Relaxed structures from a DFT study of Ti at the (10-12)[1-210] symmetric tilt grain boundary in hcp Ru

They can include metastable forms and reference structures, such as a clean host or a free molecule. Learned potentials proposed many of the starting structures, and made any amorphous part.

A slab (Ru127Ti), relaxed in r2SCAN with the first 24 atoms held:
128
Lattice="5.4082 6.3328 0 -5.4082 6.3328 0 0 0 37.48" pbc="T T F"
Ru -1.355 2.979 18.369
Ru 1.349 2.979 18.369
Ru -1.355 9.312 18.369
Ru 1.349 9.312 18.369
Ru -4.059 5.704 19.002
Ru -1.355 5.704 19.002
Ru 1.349 5.704 19.002
Ru 4.053 5.704 19.002
Ru -0.003 1.263 20.306
Ru -2.707 3.853 20.322
Ru -0.003 3.853 20.322
Ru 2.701 3.853 20.322
Ru -2.707 7.596 20.306
Ru -0.003 7.596 20.306
Ru 2.701 7.596 20.306
Ru -0.003 10.186 20.322
Ru -4.059 5.711 21.623
Ru -1.355 5.711 21.623
Ru 1.349 5.712 21.623
Ru 4.053 5.711 21.623
Ru -1.355 2.977 22.276
Ru 1.349 2.977 22.276
Ru -1.355 9.31 22.276
Ru 1.349 9.31 22.276
Ru -4.06 6.785 6.493
Ru -1.356 6.785 6.493
Ru 1.348 6.785 6.493
Ru 4.052 6.785 6.493
Ru -0.002 2.439 7.448
Ru -2.706 8.772 7.448
Ru -0.002 8.772 7.448
Ru 2.702 8.772 7.448
Ru -2.707 5.086 7.916
Ru -0.003 5.086 7.916
Ru 2.701 5.086 7.916
Ru -0.003 11.419 7.916
Ru -4.059 7.072 8.952
Ru -1.355 7.072 8.952
Ru 1.349 7.072 8.952
Ru 4.053 7.072 8.952
Ru -1.355 3.335 9.517
Ru 1.349 3.335 9.517
Ru -1.355 9.668 9.517
Ru 1.35 9.668 9.516
Ru -2.707 5.33 10.547
Ru -0.003 5.33 10.547
Ru 2.701 5.33 10.547
Ru -0.003 11.662 10.547
Ru -0.003 1.598 11.076
Ru -2.707 7.931 11.076
Ru -0.003 7.931 11.076
Ru 2.701 7.931 11.076
Ru -1.355 3.615 12.142
Ru 1.349 3.615 12.142
Ru -1.355 9.948 12.142
Ru 1.349 9.948 12.142
Ru -4.059 6.197 12.646
Ru -1.355 6.197 12.646
Ru 1.349 6.197 12.646
Ru 4.053 6.197 12.646
Ru -0.003 1.874 13.701
Ru -2.707 8.206 13.701
Ru -0.003 8.206 13.701
Ru 2.701 8.206 13.701
Ru -2.707 4.468 14.236
Ru -0.003 4.468 14.236
Ru 2.701 4.468 14.236
Ru -0.003 10.801 14.236
Ru -4.06 6.484 15.286
Ru -1.356 6.484 15.286
Ru 1.349 6.484 15.287
Ru 4.053 6.484 15.286
Ru -1.355 2.74 15.787
Ru 1.349 2.74 15.787
Ru -1.355 9.073 15.787
Ru 1.349 9.073 15.787
Ru -2.706 4.731 16.863
Ru -0.002 4.73 16.863
Ru 2.702 4.731 16.863
Ru -0.002 11.063 16.863
Ru -0.003 0.981 17.398
Ru -2.707 7.314 17.398
Ru -0.003 7.314 17.398
Ru 2.701 7.314 17.399
Ru -0.004 0.981 23.23
Ru -2.707 7.312 23.23
Ru -0.002 7.314 23.23
Ru 2.701 7.307 23.246
Ru -2.707 4.722 23.771
Ru -0.004 4.73 23.767
Ru 2.702 4.725 23.769
Ru -0.002 11.063 23.768
Ru -1.355 2.737 24.861
Ru 1.349 2.742 24.855
Ru -1.355 9.075 24.855
Ru 1.35 9.07 24.861
Ru -4.061 6.489 25.326
Ru -1.352 6.49 25.326
Ru 1.35 6.491 25.337
Ru 4.054 6.491 25.337
Ru -2.707 4.472 26.39
Ru 0.001 4.469 26.398
Ru 2.702 4.474 26.41
Ru -0.006 10.802 26.398
Ru -0.003 1.867 26.945
Ru -2.706 8.201 26.942
Ru -0.002 8.2 26.945
Ru 2.702 8.176 26.959
Ru -4.051 6.21 27.958
Ru -1.359 6.21 27.957
Ru 1.36 6.193 27.984
Ru 4.046 6.193 27.983
Ru -1.345 3.614 28.513
Ru 1.356 3.586 28.517
Ru -1.36 9.918 28.517
Ru 1.34 9.946 28.514
Ru -0.011 1.599 29.584
Ru 0.011 7.931 29.584
Ru -2.705 7.964 29.569
Ru 2.704 7.988 29.563
Ru -2.706 5.306 30.023
Ru -0.055 5.317 30.024
Ru 0.052 11.65 30.025
Ti 2.7 5.364 30.148
Ru -1.347 3.327 30.986
Ru 1.358 3.336 30.998
Ru -1.358 9.669 30.997
Ru 1.347 9.66 30.987

A slab (Ru127Ti), relaxed in r2SCAN with the first 24 atoms held:
128
Lattice="5.4082 6.3328 0 -5.4082 6.3328 0 0 0 37.48" pbc="T T F"
Ru -1.355 2.979 18.369
Ru 1.349 2.979 18.369
Ru -1.355 9.312 18.369
Ru 1.349 9.312 18.369
Ru -4.059 5.704 19.002
Ru -1.355 5.704 19.002
Ru 1.349 5.704 19.002
Ru 4.053 5.704 19.002
Ru -0.003 1.263 20.306
Ru -2.707 3.853 20.322
Ru -0.003 3.853 20.322
Ru 2.701 3.853 20.322
Ru -2.707 7.596 20.306
Ru -0.003 7.596 20.306
Ru 2.701 7.596 20.306
Ru -0.003 10.186 20.322
Ru -4.059 5.711 21.623
Ru -1.355 5.711 21.623
Ru 1.349 5.712 21.623
Ru 4.053 5.711 21.623
Ru -1.355 2.977 22.276
Ru 1.349 2.977 22.276
Ru -1.355 9.31 22.276
Ru 1.349 9.31 22.276
Ru -4.058 6.784 6.493
Ru -1.353 6.784 6.493
Ru 1.351 6.784 6.493
Ru 4.055 6.784 6.493
Ru 0 2.438 7.448
Ru -2.704 8.771 7.448
Ru 0 8.771 7.448
Ru 2.704 8.771 7.448
Ru -2.705 5.085 7.917
Ru 0 5.085 7.916
Ru 2.704 5.085 7.916
Ru 0 11.418 7.916
Ru -4.057 7.071 8.953
Ru -1.353 7.071 8.953
Ru 1.351 7.071 8.953
Ru 4.055 7.071 8.953
Ru -1.352 3.334 9.517
Ru 1.352 3.334 9.517
Ru -1.352 9.667 9.517
Ru 1.352 9.667 9.517
Ru -2.705 5.329 10.547
Ru -0.001 5.329 10.547
Ru 2.703 5.329 10.547
Ru -0.001 11.661 10.547
Ru -0.001 1.597 11.076
Ru -2.705 7.93 11.077
Ru -0.001 7.93 11.076
Ru 2.703 7.93 11.076
Ru -1.353 3.614 12.142
Ru 1.351 3.614 12.142
Ru -1.353 9.947 12.142
Ru 1.351 9.947 12.142
Ru -4.058 6.196 12.647
Ru -1.353 6.196 12.646
Ru 1.351 6.196 12.647
Ru 4.055 6.196 12.646
Ru -0.002 1.873 13.701
Ru -2.706 8.205 13.701
Ru -0.002 8.205 13.701
Ru 2.702 8.205 13.701
Ru -2.706 4.468 14.236
Ru -0.002 4.468 14.236
Ru 2.702 4.468 14.236
Ru -0.002 10.8 14.236
Ru -4.059 6.483 15.287
Ru -1.354 6.483 15.287
Ru 1.35 6.483 15.287
Ru 4.054 6.483 15.287
Ru -1.354 2.739 15.787
Ru 1.35 2.739 15.787
Ru -1.354 9.072 15.787
Ru 1.35 9.072 15.787
Ru -2.706 4.729 16.863
Ru -0.002 4.729 16.863
Ru 2.703 4.73 16.863
Ru -0.002 11.063 16.863
Ru -0.003 0.981 17.399
Ru -2.707 7.313 17.399
Ru -0.003 7.313 17.399
Ru 2.701 7.314 17.399
Ru -0.003 0.979 23.233
Ru -2.706 7.315 23.236
Ru -0.004 7.315 23.235
Ru 2.701 7.312 23.233
Ru -2.704 4.73 23.765
Ru -0.004 4.73 23.765
Ru 2.702 4.729 23.763
Ru -0.002 11.062 23.764
Ru -1.355 2.735 24.866
Ru 1.348 2.74 24.861
Ru -1.354 9.073 24.86
Ru 1.351 9.073 24.861
Ru -4.058 6.484 25.333
Ru -1.354 6.487 25.336
Ru 1.349 6.484 25.333
Ru 4.054 6.491 25.342
Ru -2.71 4.467 26.392
Ru 0.001 4.467 26.393
Ru 2.694 4.487 26.39
Ru 0.005 10.819 26.39
Ru -0.004 1.856 26.946
Ru -2.704 8.204 26.947
Ru -0.004 8.204 26.947
Ru 2.704 8.189 26.946
Ru -4.056 6.204 27.955
Ru -1.354 6.22 27.967
Ru 1.35 6.204 27.954
Ru 4.055 6.188 27.986
Ru -1.355 3.609 28.52
Ru 1.358 3.606 28.538
Ru 1.342 9.939 28.538
Ru -1.354 9.948 28.557
Ru -0.006 1.617 29.577
Ru -2.731 7.93 29.574
Ru 0.024 7.93 29.574
Ru 2.707 7.949 29.577
Ru -2.701 5.321 30.026
Ru -0.004 5.321 30.025
Ru 2.666 5.327 30.029
Ru 0.037 11.659 30.029
Ru -1.354 3.329 30.981
Ru 1.294 3.33 30.999
Ti -1.355 9.634 31.022
Ru 1.407 9.663 30.998

A slab (Ru127Ti), relaxed in r2SCAN with the first 24 atoms held:
128
Lattice="5.4082 6.3328 0 -5.4082 6.3328 0 0 0 37.48" pbc="T T F"
Ru -1.355 2.979 18.369
Ru 1.349 2.979 18.369
Ru -1.355 9.312 18.369
Ru 1.349 9.312 18.369
Ru -4.059 5.704 19.002
Ru -1.355 5.704 19.002
Ru 1.349 5.704 19.002
Ru 4.053 5.704 19.002
Ru -0.003 1.263 20.306
Ru -2.707 3.853 20.322
Ru -0.003 3.853 20.322
Ru 2.701 3.853 20.322
Ru -2.707 7.596 20.306
Ru -0.003 7.596 20.306
Ru 2.701 7.596 20.306
Ru -0.003 10.186 20.322
Ru -4.059 5.711 21.623
Ru -1.355 5.711 21.623
Ru 1.349 5.712 21.623
Ru 4.053 5.711 21.623
Ru -1.355 2.977 22.276
Ru 1.349 2.977 22.276
Ru -1.355 9.31 22.276
Ru 1.349 9.31 22.276
Ru -4.082 6.757 6.484
Ru -1.336 6.757 6.485
Ru 1.341 6.799 6.478
Ru 4.058 6.8 6.478
Ru 0.019 2.455 7.445
Ru -2.707 8.71 7.438
Ru -0.023 8.787 7.445
Ru 2.701 8.748 7.455
Ti 2.704 4.996 7.76
Ru -2.706 5.076 7.917
Ru -0.018 5.081 7.928
Ru 0.014 11.414 7.926
Ru -4.064 7.068 8.956
Ru -1.35 7.068 8.956
Ru 1.352 7.076 8.962
Ru 4.05 7.075 8.961
Ru -1.35 3.341 9.52
Ru 1.34 3.329 9.511
Ru -1.345 9.662 9.511
Ru 1.344 9.674 9.52
Ru -2.707 5.319 10.536
Ru 0.006 5.331 10.542
Ru 2.701 5.344 10.542
Ru -0.012 11.664 10.541
Ru 0.004 1.601 11.085
Ru -2.707 7.931 11.078
Ru -0.009 7.934 11.085
Ru 2.701 7.918 11.063
Ru -1.356 3.612 12.14
Ru 1.352 3.619 12.142
Ru 1.35 9.945 12.14
Ru -1.358 9.952 12.143
Ru -4.059 6.195 12.648
Ru -1.356 6.195 12.648
Ru 1.344 6.205 12.653
Ru 4.058 6.205 12.652
Ru -0.004 1.869 13.696
Ru -2.707 8.205 13.7
Ru -0.002 8.202 13.696
Ru 2.701 8.204 13.697
Ru -2.707 4.459 14.226
Ru -0.004 4.468 14.235
Ru 2.701 4.467 14.236
Ru -0.002 10.801 14.235
Ru -4.059 6.486 15.29
Ru -1.356 6.486 15.29
Ru 1.348 6.484 15.288
Ru 4.054 6.484 15.288
Ru -1.356 2.742 15.787
Ru 1.349 2.742 15.786
Ru -1.355 9.074 15.786
Ru 1.349 9.075 15.787
Ru -2.706 4.733 16.864
Ru -0.003 4.731 16.863
Ru 2.702 4.729 16.863
Ru -0.002 11.063 16.863
Ru -0.004 0.981 17.4
Ru -2.707 7.311 17.394
Ru -0.002 7.314 17.4
Ru 2.701 7.313 17.397
Ru -0.003 0.98 23.232
Ru -2.707 7.313 23.231
Ru -0.003 7.313 23.232
Ru 2.701 7.313 23.231
Ru -2.706 4.73 23.766
Ru -0.002 4.731 23.766
Ru 2.702 4.731 23.766
Ru -0.002 11.063 23.766
Ru -1.354 2.743 24.86
Ru 1.35 2.743 24.86
Ru -1.354 9.075 24.86
Ru 1.35 9.075 24.86
Ru -4.058 6.49 25.33
Ru -1.354 6.49 25.33
Ru 1.35 6.49 25.33
Ru 4.054 6.49 25.33
Ru -2.706 4.472 26.396
Ru -0.002 4.472 26.396
Ru 2.702 4.472 26.396
Ru -0.002 10.805 26.396
Ru -0.002 1.861 26.942
Ru -2.706 8.194 26.942
Ru -0.002 8.194 26.942
Ru 2.702 8.194 26.942
Ru -4.057 6.204 27.968
Ru -1.353 6.204 27.968
Ru 1.351 6.204 27.968
Ru 4.055 6.204 27.968
Ru -1.355 3.608 28.524
Ru 1.35 3.608 28.524
Ru -1.355 9.941 28.524
Ru 1.35 9.941 28.524
Ru -0.002 1.622 29.575
Ru -2.706 7.955 29.575
Ru -0.002 7.955 29.575
Ru 2.702 7.955 29.575
Ru -2.705 5.313 30.03
Ru -0.001 5.313 30.03
Ru 2.703 5.313 30.03
Ru -0.001 11.646 30.03
Ru -1.354 3.325 30.985
Ru 1.35 3.325 30.985
Ru -1.354 9.658 30.985
Ru 1.35 9.658 30.985

A slab (Ru127Ti), relaxed in r2SCAN with the first 24 atoms held:
128
Lattice="5.4082 6.3328 0 -5.4082 6.3328 0 0 0 37.48" pbc="T T F"
Ru -1.355 2.979 18.369
Ru 1.349 2.979 18.369
Ru -1.355 9.312 18.369
Ru 1.349 9.312 18.369
Ru -4.059 5.704 19.002
Ru -1.355 5.704 19.002
Ru 1.349 5.704 19.002
Ru 4.053 5.704 19.002
Ru -0.003 1.263 20.306
Ru -2.707 3.853 20.322
Ru -0.003 3.853 20.322
Ru 2.701 3.853 20.322
Ru -2.707 7.596 20.306
Ru -0.003 7.596 20.306
Ru 2.701 7.596 20.306
Ru -0.003 10.186 20.322
Ru -4.059 5.711 21.623
Ru -1.355 5.711 21.623
Ru 1.349 5.712 21.623
Ru 4.053 5.711 21.623
Ru -1.355 2.977 22.276
Ru 1.349 2.977 22.276
Ru -1.355 9.31 22.276
Ru 1.349 9.31 22.276
Ru -4.074 6.782 6.489
Ru -1.354 6.773 6.509
Ru 1.366 6.78 6.488
Ru 4.054 6.777 6.488
Ru -2.721 8.769 7.427
Ru 0.015 8.767 7.426
Ru -0.005 2.432 7.452
Ru 2.706 8.764 7.452
Ru -2.703 5.071 7.88
Ru -0.002 5.071 7.88
Ru 2.713 5.081 7.911
Ru -0.009 11.414 7.912
Ru -4.069 7.062 8.941
Ti -1.353 7.077 8.916
Ru 1.362 7.062 8.941
Ru 4.055 7.07 8.95
Ru -1.353 3.335 9.521
Ru 1.363 3.317 9.509
Ru 1.34 9.649 9.509
Ru -1.353 9.691 9.52
Ru -2.711 5.312 10.538
Ru 0.003 5.312 10.538
Ru 2.693 5.332 10.546
Ru 0.008 11.664 10.546
Ru -0.002 1.601 11.081
Ru -2.712 7.945 11.092
Ru 0.006 7.945 11.091
Ru 2.704 7.934 11.08
Ru -1.354 3.619 12.141
Ru 1.347 3.618 12.14
Ru -1.354 9.933 12.125
Ru 1.354 9.951 12.14
Ru -4.057 6.191 12.642
Ru -1.354 6.199 12.635
Ru 1.349 6.191 12.642
Ru 4.055 6.192 12.643
Ru -0.001 1.872 13.704
Ru -2.705 8.206 13.708
Ru -0.004 8.206 13.708
Ru 2.701 8.204 13.704
Ru -2.705 4.47 14.238
Ru -0.003 4.47 14.238
Ru 2.704 4.467 14.233
Ru -0.004 10.8 14.233
Ru -4.06 6.486 15.288
Ru -1.354 6.481 15.284
Ru 1.351 6.486 15.288
Ru 4.054 6.481 15.284
Ru -1.355 2.74 15.789
Ru 1.349 2.741 15.788
Ru -1.354 9.072 15.783
Ru 1.35 9.074 15.787
Ru -2.706 4.731 16.864
Ru -0.002 4.731 16.864
Ru 2.703 4.731 16.865
Ru -0.002 11.064 16.865
Ru -0.003 0.983 17.4
Ru -2.707 7.314 17.399
Ru -0.003 7.314 17.399
Ru 2.701 7.316 17.4
Ru -0.003 0.98 23.232
Ru -2.707 7.313 23.232
Ru -0.003 7.313 23.232
Ru 2.701 7.313 23.232
Ru -2.706 4.73 23.767
Ru -0.002 4.73 23.766
Ru 2.702 4.73 23.767
Ru -0.002 11.063 23.767
Ru -1.354 2.743 24.86
Ru 1.35 2.742 24.86
Ru -1.354 9.075 24.86
Ru 1.35 9.075 24.86
Ru -4.058 6.49 25.33
Ru -1.354 6.49 25.33
Ru 1.35 6.49 25.33
Ru 4.054 6.49 25.33
Ru -2.706 4.472 26.396
Ru -0.002 4.472 26.396
Ru 2.702 4.472 26.396
Ru -0.002 10.805 26.396
Ru -0.002 1.861 26.942
Ru -2.706 8.193 26.942
Ru -0.002 8.193 26.942
Ru 2.702 8.193 26.942
Ru -4.057 6.204 27.968
Ru -1.353 6.204 27.968
Ru 1.351 6.204 27.968
Ru 4.055 6.204 27.968
Ru -1.355 3.608 28.525
Ru 1.35 3.608 28.525
Ru -1.354 9.94 28.525
Ru 1.349 9.94 28.525
Ru -0.002 1.622 29.576
Ru -2.706 7.954 29.576
Ru -0.002 7.954 29.576
Ru 2.702 7.954 29.576
Ru -2.705 5.313 30.031
Ru -0.001 5.313 30.031
Ru 2.703 5.313 30.031
Ru -0.001 11.645 30.031
Ru -1.354 3.325 30.985
Ru 1.35 3.325 30.985
Ru -1.354 9.658 30.985
Ru 1.35 9.658 30.985
